Relaxed structures from a DFT study of Si at the Σ3 (112)[1-10] symmetric tilt grain boundary in fcc Cu

They can include metastable forms and reference structures, such as a clean host or a free molecule. Learned potentials proposed many of the starting structures, and made any amorphous part.

A periodic cell (Cu231Si), relaxed in r2SCAN with the first 20 atoms held:
232
Lattice="5.0567 6.1932 0 -5.0567 6.1932 0 0 0 42.5377" pbc="T T T"
Cu 0 0.061 0.922
Cu -1.264 4.151 0.874
Cu 1.264 4.15 0.874
Cu -2.528 6.254 0.922
Cu 0 6.254 0.922
Cu 2.528 6.254 0.922
Cu -1.264 10.344 0.874
Cu 1.264 10.344 0.874
Cu -2.529 3.63 40.982
Cu 0 3.63 40.982
Cu 2.529 3.63 40.982
Cu 0 9.823 40.982
Cu -3.793 5.758 41.424
Cu -1.264 5.758 41.424
Cu 1.264 5.758 41.424
Cu 3.793 5.758 41.424
Cu -1.264 1.926 42.401
Cu 1.264 1.926 42.401
Cu -1.264 8.119 42.401
Cu 1.264 8.119 42.401
Cu 0.001 2.329 2.026
Cu -2.527 8.522 2.025
Cu 0.001 8.522 2.025
Cu 2.53 8.522 2.025
Cu -3.791 6.58 2.959
Cu -1.263 6.58 2.959
Cu 1.266 6.58 2.959
Cu 3.794 6.58 2.959
Cu -2.526 4.494 3.24
Cu 0.003 4.495 3.24
Cu 2.531 4.494 3.239
Cu 0.003 10.688 3.239
Cu -1.262 2.533 4.213
Cu 1.267 2.533 4.212
Cu -1.262 8.726 4.212
Cu 1.266 8.726 4.212
Cu 0.001 0.483 5.033
Cu -2.527 6.676 5.033
Cu 0.001 6.676 5.033
Cu 2.529 6.676 5.033
Cu -1.264 4.612 5.56
Cu 1.265 4.612 5.56
Cu -1.264 10.805 5.559
Cu 1.264 10.805 5.56
Cu 0 2.577 6.401
Cu -2.528 8.771 6.401
Cu 0 8.77 6.401
Cu 2.529 8.771 6.401
Cu -3.794 6.7 7.162
Cu -1.266 6.7 7.162
Cu 1.263 6.7 7.162
Cu 3.791 6.7 7.161
Cu -2.532 4.64 7.806
Cu -0.003 4.64 7.806
Cu 2.526 4.64 7.806
Cu -0.003 10.833 7.806
Cu -1.267 2.586 8.587
Cu 1.261 2.586 8.588
Cu -1.267 8.779 8.589
Cu 1.261 8.779 8.588
Cu -0.004 0.519 9.325
Cu -2.533 6.712 9.326
Cu -0.004 6.712 9.326
Cu 2.525 6.712 9.325
Cu -3.798 4.652 10.018
Cu -1.27 4.652 10.019
Cu 1.259 4.652 10.018
Cu 3.787 4.652 10.019
Cu -0.006 2.593 10.777
Cu -2.534 8.786 10.777
Cu -0.006 8.786 10.778
Cu 2.523 8.786 10.777
Cu -3.8 6.723 11.505
Cu -1.271 6.723 11.506
Cu 1.258 6.723 11.506
Cu 3.786 6.722 11.506
Cu -2.537 4.66 12.214
Cu -0.007 4.66 12.214
Cu 2.52 4.66 12.215
Cu -0.008 10.853 12.215
Cu -1.273 2.598 12.973
Cu 1.256 2.6 12.973
Cu -1.273 8.793 12.972
Cu 1.256 8.793 12.973
Cu -0.009 0.537 13.689
Cu -2.538 6.731 13.688
Cu -0.009 6.731 13.688
Cu 2.519 6.731 13.689
Cu -3.804 4.668 14.405
Cu -1.274 4.666 14.397
Cu 1.256 4.667 14.405
Cu 3.783 4.666 14.403
Cu -0.01 2.606 15.179
Cu -2.539 8.801 15.178
Cu -0.01 8.8 15.178
Cu 2.516 8.799 15.18
Cu -3.806 6.744 15.869
Cu -1.276 6.743 15.865
Cu 1.254 6.744 15.87
Cu 3.781 6.741 15.866
Cu -2.539 4.675 16.572
Cu -0.014 4.675 16.571
Cu 2.521 4.674 16.589
Cu -0.017 10.866 16.589
Cu -1.278 2.612 17.397
Cu 1.252 2.617 17.408
Cu -1.278 8.809 17.4
Cu 1.249 8.81 17.409
Cu -0.016 0.563 18.034
Cu -2.541 6.761 18.031
Cu -0.018 6.762 18.031
Cu 2.515 6.756 18.034
Cu -3.787 4.682 18.732
Cu -1.277 4.669 18.735
Cu 1.231 4.683 18.731
Cu 3.778 4.664 18.782
Cu -0.019 2.643 19.707
Cu 2.517 8.835 19.707
Cu -2.541 8.855 19.722
Cu -0.019 8.856 19.722
Cu -1.281 6.7 20.149
Cu -3.795 6.729 20.152
Cu 1.232 6.731 20.153
Cu 3.775 6.7 20.16
Cu -1.281 4.349 21.127
Cu 1.248 4.35 21.126
Si -1.28 10.537 21.15
Cu 1.247 10.54 21.128
Cu -1.277 2.122 22.137
Cu 1.231 2.11 22.141
Cu -1.277 8.331 22.099
Cu 1.273 8.302 22.146
Cu -2.541 6.217 22.199
Cu -0.02 6.218 22.199
Cu 2.519 6.194 22.191
Cu 5.035 6.195 22.191
Cu -2.54 3.95 23.295
Cu 2.516 3.937 23.283
Cu -0.017 3.951 23.293
Cu -0.016 10.13 23.284
Cu -3.809 5.885 24.234
Cu -1.279 5.887 24.239
Cu 1.252 5.885 24.233
Cu 3.779 5.895 24.252
Cu -0.012 1.783 24.495
Cu -2.54 7.97 24.5
Cu -0.014 7.97 24.5
Cu 2.515 7.974 24.497
Cu -1.277 3.737 25.482
Cu 1.254 3.736 25.476
Cu -1.277 9.927 25.481
Cu 1.248 9.929 25.476
Cu -2.541 5.785 26.307
Cu -0.012 5.785 26.307
Cu 2.513 5.781 26.31
Cu -0.009 11.974 26.311
Cu -1.275 1.655 26.821
Cu 1.253 1.656 26.823
Cu -1.275 7.849 26.829
Cu 1.254 7.849 26.824
Cu -2.54 3.689 27.667
Cu -0.01 3.689 27.667
Cu 2.517 3.688 27.671
Cu -0.01 9.881 27.671
Cu -3.801 5.761 28.434
Cu -1.274 5.761 28.434
Cu 1.253 5.761 28.435
Cu 3.783 5.76 28.432
Cu -0.009 1.63 29.073
Cu -2.537 7.822 29.075
Cu -0.008 7.822 29.076
Cu 2.521 7.823 29.074
Cu -1.272 3.683 29.855
Cu 1.255 3.683 29.858
Cu -1.273 9.877 29.858
Cu 1.256 9.876 29.858
Cu -2.536 5.751 30.597
Cu -0.008 5.751 30.597
Cu 2.521 5.752 30.596
Cu -0.008 11.945 30.596
Cu -1.27 1.62 31.288
Cu 1.258 1.62 31.289
Cu -1.27 7.813 31.288
Cu 1.258 7.813 31.289
Cu -2.534 3.68 32.046
Cu -0.007 3.68 32.047
Cu 2.522 3.681 32.047
Cu -0.006 9.874 32.047
Cu -3.798 5.744 32.776
Cu -1.27 5.745 32.777
Cu 1.259 5.744 32.776
Cu 3.787 5.745 32.776
Cu -0.004 1.615 33.485
Cu -2.532 7.809 33.486
Cu -0.005 7.809 33.486
Cu 2.524 7.809 33.485
Cu -1.268 3.677 34.242
Cu 1.26 3.677 34.242
Cu -1.268 9.87 34.242
Cu 1.26 9.87 34.242
Cu -2.532 5.74 34.96
Cu -0.004 5.74 34.96
Cu 2.525 5.74 34.96
Cu -0.003 11.933 34.96
Cu -1.267 1.612 35.672
Cu 1.262 1.612 35.673
Cu -1.267 7.806 35.673
Cu 1.262 7.806 35.672
Cu -2.531 3.674 36.449
Cu -0.002 3.674 36.449
Cu 2.526 3.674 36.448
Cu -0.002 9.867 36.448
Cu -3.794 5.732 37.14
Cu -1.266 5.732 37.14
Cu 1.263 5.732 37.14
Cu 3.791 5.732 37.14
Cu 0 1.61 37.849
Cu -2.529 7.803 37.849
Cu 0 7.803 37.849
Cu 2.528 7.803 37.848
Cu -1.264 3.669 38.677
Cu 1.264 3.669 38.677
Cu -1.264 9.862 38.676
Cu 1.264 9.863 38.677
Cu -2.528 5.721 39.304
Cu 0 5.721 39.304
Cu 2.529 5.721 39.304
Cu 0 11.915 39.304
Cu -1.263 1.607 40.011
Cu 1.266 1.607 40.011
Cu -1.263 7.8 40.011
Cu 1.266 7.8 40.011

A periodic cell (Cu231Si), relaxed in r2SCAN with the first 20 atoms held:
232
Lattice="5.0567 6.1932 0 -5.0567 6.1932 0 0 0 42.5377" pbc="T T T"
Cu 0 0.061 0.922
Cu -1.264 4.151 0.874
Cu 1.264 4.15 0.874
Cu -2.528 6.254 0.922
Cu 0 6.254 0.922
Cu 2.528 6.254 0.922
Cu -1.264 10.344 0.874
Cu 1.264 10.344 0.874
Cu -2.529 3.63 40.982
Cu 0 3.63 40.982
Cu 2.529 3.63 40.982
Cu 0 9.823 40.982
Cu -3.793 5.758 41.424
Cu -1.264 5.758 41.424
Cu 1.264 5.758 41.424
Cu 3.793 5.758 41.424
Cu -1.264 1.926 42.401
Cu 1.264 1.926 42.401
Cu -1.264 8.119 42.401
Cu 1.264 8.119 42.401
Cu 0.002 2.329 2.026
Cu -2.527 8.522 2.025
Cu 0.002 8.522 2.025
Cu 2.53 8.522 2.025
Cu -3.791 6.58 2.959
Cu -1.262 6.58 2.959
Cu 1.266 6.58 2.959
Cu 3.794 6.58 2.959
Cu -2.525 4.495 3.24
Cu 0.003 4.495 3.24
Cu 2.532 4.495 3.239
Cu 0.003 10.688 3.239
Cu -1.261 2.533 4.212
Cu 1.267 2.533 4.212
Cu -1.262 8.727 4.212
Cu 1.267 8.727 4.212
Cu 0.002 0.484 5.033
Cu -2.527 6.677 5.034
Cu 0.002 6.677 5.034
Cu 2.53 6.677 5.033
Cu -1.263 4.613 5.559
Cu 1.266 4.613 5.559
Cu -1.263 10.806 5.559
Cu 1.265 10.806 5.559
Cu 0.001 2.579 6.4
Cu -2.527 8.772 6.401
Cu 0.001 8.772 6.401
Cu 2.529 8.772 6.4
Cu -3.793 6.702 7.162
Cu -1.265 6.702 7.162
Cu 1.264 6.702 7.162
Cu 3.792 6.702 7.161
Cu -2.53 4.642 7.806
Cu -0.002 4.642 7.806
Cu 2.527 4.642 7.806
Cu -0.002 10.835 7.806
Cu -1.266 2.589 8.587
Cu 1.262 2.589 8.587
Cu -1.266 8.782 8.589
Cu 1.263 8.782 8.588
Cu -0.003 0.522 9.326
Cu -2.532 6.715 9.325
Cu -0.003 6.715 9.325
Cu 2.526 6.715 9.326
Cu -3.796 4.655 10.018
Cu -1.268 4.655 10.02
Cu 1.26 4.655 10.018
Cu 3.788 4.655 10.019
Cu -0.005 2.596 10.778
Cu -2.533 8.789 10.777
Cu -0.004 8.789 10.777
Cu 2.524 8.79 10.778
Cu -3.797 6.726 11.504
Cu -1.269 6.726 11.504
Cu 1.258 6.726 11.504
Cu 3.787 6.726 11.508
Cu -2.535 4.664 12.217
Cu -0.005 4.664 12.217
Cu 2.522 4.664 12.215
Cu -0.005 10.857 12.215
Cu -1.271 2.605 12.975
Cu 1.258 2.604 12.973
Cu -1.27 8.798 12.969
Cu 1.257 8.797 12.973
Cu -0.005 0.544 13.686
Cu -2.535 6.737 13.688
Cu -0.008 6.737 13.688
Cu 2.519 6.737 13.686
Cu -3.804 4.674 14.407
Cu -1.273 4.677 14.403
Cu 1.26 4.675 14.407
Cu 3.784 4.673 14.403
Cu -0.007 2.618 15.177
Cu -2.538 8.805 15.176
Cu -0.008 8.805 15.177
Cu 2.519 8.81 15.177
Cu -3.804 6.747 15.869
Cu 1.256 6.746 15.868
Cu -1.275 6.758 15.87
Cu 3.783 6.761 15.852
Cu -2.536 4.681 16.579
Cu -0.013 4.681 16.579
Cu 2.519 4.671 16.59
Cu -0.012 10.865 16.591
Cu -1.276 2.615 17.407
Cu 1.234 2.604 17.403
Cu -1.276 8.822 17.415
Cu 1.273 8.797 17.402
Cu -0.012 0.555 18.039
Cu 2.518 6.747 18.038
Cu -2.538 6.761 18.035
Cu -0.013 6.761 18.034
Cu -3.805 4.679 18.748
Cu -1.274 4.68 18.745
Cu 1.257 4.68 18.748
Si 3.781 4.681 18.721
Cu -0.015 2.652 19.719
Cu 2.522 8.845 19.718
Cu -2.541 8.867 19.701
Cu -0.01 8.87 19.702
Cu 3.78 6.692 20.147
Cu -3.785 6.737 20.168
Cu -1.275 6.73 20.159
Cu 1.233 6.739 20.167
Cu -1.277 4.377 21.133
Cu 1.232 4.373 21.146
Cu -1.277 10.566 21.09
Cu 1.271 10.566 21.147
Cu -1.276 2.136 22.101
Cu 1.253 2.142 22.126
Cu -1.276 8.338 22.119
Cu 1.252 8.335 22.125
Cu -0.011 0.039 22.209
Cu -2.537 6.234 22.216
Cu -0.016 6.234 22.215
Cu 2.516 6.232 22.209
Cu -2.536 3.945 23.298
Cu -0.018 3.946 23.297
Cu 2.52 3.952 23.282
Cu -0.017 10.145 23.283
Cu -3.805 5.878 24.243
Cu -1.277 5.879 24.248
Cu 1.251 5.878 24.243
Cu 3.78 5.88 24.242
Cu -0.014 1.774 24.489
Cu -2.542 7.969 24.488
Cu -0.014 7.969 24.488
Cu 2.514 7.967 24.489
Cu -1.278 3.725 25.485
Cu 1.252 3.725 25.477
Cu -1.278 9.919 25.477
Cu 1.249 9.919 25.478
Cu -2.542 5.772 26.313
Cu -0.012 5.771 26.313
Cu 2.515 5.772 26.31
Cu -0.013 11.965 26.31
Cu -1.277 1.645 26.822
Cu 1.252 1.646 26.82
Cu -1.277 7.839 26.818
Cu 1.252 7.839 26.82
Cu -2.542 3.677 27.67
Cu -0.011 3.677 27.669
Cu 2.516 3.677 27.669
Cu -0.013 9.871 27.669
Cu -3.804 5.751 28.435
Cu -1.275 5.751 28.435
Cu 1.254 5.751 28.435
Cu 3.781 5.751 28.434
Cu -0.009 1.62 29.073
Cu -2.538 7.812 29.073
Cu -0.01 7.812 29.073
Cu 2.519 7.813 29.073
Cu -1.274 3.674 29.856
Cu 1.255 3.674 29.858
Cu -1.274 9.867 29.857
Cu 1.254 9.867 29.857
Cu -2.537 5.743 30.597
Cu -0.009 5.743 30.597
Cu 2.52 5.743 30.597
Cu -0.008 11.936 30.597
Cu -1.271 1.612 31.288
Cu 1.257 1.612 31.288
Cu -1.271 7.805 31.288
Cu 1.257 7.805 31.288
Cu -2.535 3.673 32.046
Cu -0.008 3.673 32.046
Cu 2.521 3.673 32.047
Cu -0.007 9.866 32.047
Cu -3.799 5.738 32.777
Cu -1.27 5.737 32.776
Cu 1.258 5.737 32.776
Cu 3.787 5.737 32.776
Cu -0.005 1.609 33.484
Cu -2.533 7.802 33.485
Cu -0.005 7.803 33.485
Cu 2.523 7.802 33.484
Cu -1.269 3.671 34.242
Cu 1.259 3.671 34.241
Cu -1.269 9.864 34.242
Cu 1.26 9.864 34.241
Cu -2.532 5.734 34.96
Cu -0.004 5.734 34.96
Cu 2.524 5.734 34.96
Cu -0.004 11.928 34.96
Cu -1.267 1.608 35.672
Cu 1.261 1.607 35.672
Cu -1.267 7.801 35.673
Cu 1.261 7.801 35.672
Cu -2.531 3.67 36.448
Cu -0.003 3.67 36.448
Cu 2.526 3.67 36.448
Cu -0.002 9.863 36.448
Cu -3.795 5.728 37.14
Cu -1.266 5.728 37.14
Cu 1.262 5.729 37.14
Cu 3.791 5.729 37.14
Cu -0.001 1.607 37.849
Cu -2.529 7.8 37.849
Cu -0.001 7.8 37.849
Cu 2.527 7.8 37.849
Cu -1.265 3.667 38.676
Cu 1.264 3.667 38.676
Cu -1.265 9.86 38.676
Cu 1.264 9.861 38.676
Cu -2.529 5.719 39.304
Cu 0 5.72 39.304
Cu 2.528 5.72 39.305
Cu 0 11.913 39.305
Cu -1.263 1.606 40.011
Cu 1.265 1.606 40.011
Cu -1.263 7.799 40.011
Cu 1.265 7.799 40.011

A periodic cell (Cu231Si), relaxed in r2SCAN with the first 20 atoms held:
232
Lattice="5.0567 6.1932 0 -5.0567 6.1932 0 0 0 42.5377" pbc="T T T"
Cu 0 0.061 0.922
Cu -1.264 4.151 0.874
Cu 1.264 4.15 0.874
Cu -2.528 6.254 0.922
Cu 0 6.254 0.922
Cu 2.528 6.254 0.922
Cu -1.264 10.344 0.874
Cu 1.264 10.344 0.874
Cu -2.529 3.63 40.982
Cu 0 3.63 40.982
Cu 2.529 3.63 40.982
Cu 0 9.823 40.982
Cu -3.793 5.758 41.424
Cu -1.264 5.758 41.424
Cu 1.264 5.758 41.424
Cu 3.793 5.758 41.424
Cu -1.264 1.926 42.401
Cu 1.264 1.926 42.401
Cu -1.264 8.119 42.401
Cu 1.264 8.119 42.401
Cu 0.001 2.329 2.026
Cu -2.527 8.522 2.026
Cu 0.001 8.522 2.026
Cu 2.53 8.522 2.026
Cu -3.791 6.58 2.959
Cu -1.263 6.58 2.96
Cu 1.266 6.58 2.959
Cu 3.794 6.58 2.959
Cu -2.525 4.494 3.239
Cu 0.003 4.494 3.24
Cu 2.531 4.494 3.24
Cu 0.003 10.688 3.24
Cu -1.262 2.533 4.213
Cu 1.266 2.532 4.213
Cu -1.262 8.726 4.213
Cu 1.266 8.726 4.213
Cu 0.001 0.483 5.034
Cu -2.527 6.676 5.034
Cu 0.002 6.676 5.034
Cu 2.53 6.676 5.034
Cu -1.264 4.612 5.56
Cu 1.265 4.612 5.56
Cu -1.263 10.805 5.56
Cu 1.265 10.805 5.56
Cu 0.001 2.577 6.402
Cu -2.528 8.771 6.402
Cu 0 8.77 6.402
Cu 2.529 8.771 6.402
Cu -3.793 6.701 7.163
Cu -1.265 6.7 7.163
Cu 1.264 6.7 7.163
Cu 3.791 6.701 7.163
Cu -2.531 4.64 7.808
Cu -0.003 4.64 7.806
Cu 2.526 4.64 7.807
Cu -0.002 10.834 7.806
Cu -1.267 2.587 8.589
Cu 1.262 2.587 8.59
Cu -1.267 8.78 8.59
Cu 1.261 8.78 8.589
Cu -0.004 0.52 9.327
Cu -2.532 6.713 9.327
Cu -0.003 6.713 9.327
Cu 2.525 6.713 9.329
Cu -3.798 4.653 10.019
Cu -1.269 4.652 10.019
Cu 1.259 4.654 10.02
Cu 3.788 4.654 10.02
Cu -0.005 2.593 10.778
Cu -2.534 8.786 10.781
Cu -0.005 8.787 10.778
Cu 2.523 8.786 10.779
Cu -3.799 6.723 11.508
Cu -1.269 6.723 11.508
Cu 1.258 6.725 11.511
Cu 3.788 6.724 11.511
Cu -2.535 4.661 12.213
Cu -0.008 4.661 12.217
Cu 2.521 4.662 12.214
Cu -0.007 10.854 12.217
Cu -1.273 2.602 12.975
Cu 1.255 2.6 12.974
Cu -1.27 8.794 12.974
Cu 1.257 8.795 12.975
Cu -0.005 0.541 13.697
Cu -2.537 6.732 13.691
Cu -0.012 6.734 13.697
Cu 2.52 6.736 13.694
Cu -3.802 4.67 14.403
Cu -1.274 4.67 14.404
Cu 1.255 4.672 14.4
Cu 3.783 4.672 14.4
Cu -0.01 2.602 15.18
Cu -2.538 8.813 15.166
Cu -0.01 8.795 15.18
Cu 2.518 8.806 15.181
Cu -3.797 6.742 15.883
Cu -1.281 6.742 15.884
Cu 1.254 6.743 15.873
Cu 3.782 6.743 15.873
Cu -2.54 4.674 16.582
Cu 0.005 4.651 16.573
Cu 2.517 4.67 16.581
Cu -0.028 10.845 16.574
Cu -1.274 2.612 17.411
Cu 1.264 2.594 17.425
Cu -1.287 8.788 17.426
Cu 1.25 8.805 17.411
Cu -0.009 0.556 18.035
Si -2.54 6.743 18.04
Cu -0.013 6.749 18.036
Cu 2.517 6.755 18.037
Cu -3.802 4.68 18.739
Cu -1.278 4.681 18.739
Cu 1.253 4.676 18.741
Cu 3.782 4.677 18.741
Cu -0.025 2.675 19.734
Cu -2.539 8.87 19.732
Cu 0.003 8.866 19.734
Cu 2.518 8.854 19.716
Cu -3.797 6.73 20.144
Cu -1.284 6.731 20.145
Cu 1.253 6.722 20.157
Cu 3.781 6.723 20.157
Cu -1.279 4.375 21.141
Cu 1.251 4.379 21.134
Cu -1.277 10.572 21.134
Cu 1.253 10.568 21.141
Cu -1.279 2.142 22.127
Cu 1.25 2.145 22.116
Cu -1.277 8.338 22.117
Cu 1.252 8.334 22.128
Cu -0.008 0.042 22.2
Cu -2.541 6.241 22.208
Cu -0.017 6.235 22.199
Cu 2.516 6.235 22.205
Cu -2.542 3.955 23.295
Cu -0.012 3.954 23.294
Cu 2.514 3.955 23.291
Cu -0.016 10.148 23.294
Cu -3.806 5.888 24.239
Cu -1.278 5.888 24.239
Cu 1.248 5.888 24.236
Cu 3.78 5.888 24.236
Cu -0.014 1.782 24.491
Cu -2.543 7.978 24.492
Cu -0.016 7.976 24.491
Cu 2.513 7.974 24.495
Cu -1.279 3.736 25.48
Cu 1.249 3.736 25.48
Cu -1.28 9.93 25.48
Cu 1.249 9.929 25.48
Cu -2.542 5.783 26.309
Cu -0.014 5.783 26.308
Cu 2.514 5.783 26.306
Cu -0.014 11.976 26.308
Cu -1.278 1.655 26.821
Cu 1.251 1.656 26.821
Cu -1.278 7.849 26.821
Cu 1.25 7.849 26.822
Cu -2.542 3.688 27.669
Cu -0.013 3.688 27.669
Cu 2.515 3.688 27.668
Cu -0.014 9.882 27.669
Cu -3.805 5.761 28.433
Cu -1.276 5.761 28.433
Cu 1.253 5.761 28.433
Cu 3.78 5.761 28.432
Cu -0.011 1.629 29.073
Cu -2.539 7.823 29.072
Cu -0.01 7.822 29.073
Cu 2.518 7.822 29.073
Cu -1.274 3.683 29.857
Cu 1.254 3.683 29.856
Cu -1.275 9.877 29.856
Cu 1.254 9.877 29.857
Cu -2.538 5.752 30.596
Cu -0.009 5.752 30.596
Cu 2.519 5.752 30.596
Cu -0.01 11.945 30.596
Cu -1.272 1.62 31.288
Cu 1.256 1.62 31.287
Cu -1.272 7.813 31.287
Cu 1.256 7.813 31.288
Cu -2.536 3.681 32.046
Cu -0.008 3.68 32.045
Cu 2.52 3.68 32.046
Cu -0.008 9.873 32.046
Cu -3.8 5.744 32.776
Cu -1.271 5.745 32.776
Cu 1.257 5.745 32.776
Cu 3.786 5.744 32.776
Cu -0.006 1.615 33.484
Cu -2.534 7.809 33.484
Cu -0.006 7.809 33.484
Cu 2.523 7.809 33.484
Cu -1.27 3.677 34.241
Cu 1.258 3.677 34.241
Cu -1.27 9.87 34.241
Cu 1.259 9.87 34.241
Cu -2.533 5.74 34.96
Cu -0.005 5.74 34.96
Cu 2.524 5.74 34.96
Cu -0.005 11.933 34.96
Cu -1.268 1.613 35.672
Cu 1.26 1.613 35.672
Cu -1.268 7.806 35.672
Cu 1.26 7.806 35.672
Cu -2.532 3.674 36.448
Cu -0.003 3.674 36.448
Cu 2.525 3.674 36.448
Cu -0.003 9.867 36.448
Cu -3.795 5.732 37.14
Cu -1.267 5.732 37.14
Cu 1.262 5.732 37.14
Cu 3.79 5.732 37.14
Cu -0.001 1.61 37.849
Cu -2.53 7.803 37.849
Cu -0.001 7.803 37.849
Cu 2.527 7.803 37.848
Cu -1.265 3.67 38.676
Cu 1.263 3.67 38.676
Cu -1.265 9.863 38.676
Cu 1.263 9.863 38.676
Cu -2.529 5.721 39.304
Cu 0 5.721 39.304
Cu 2.528 5.721 39.304
Cu 0 11.915 39.304
Cu -1.264 1.607 40.011
Cu 1.265 1.607 40.011
Cu -1.264 7.801 40.011
Cu 1.265 7.801 40.011
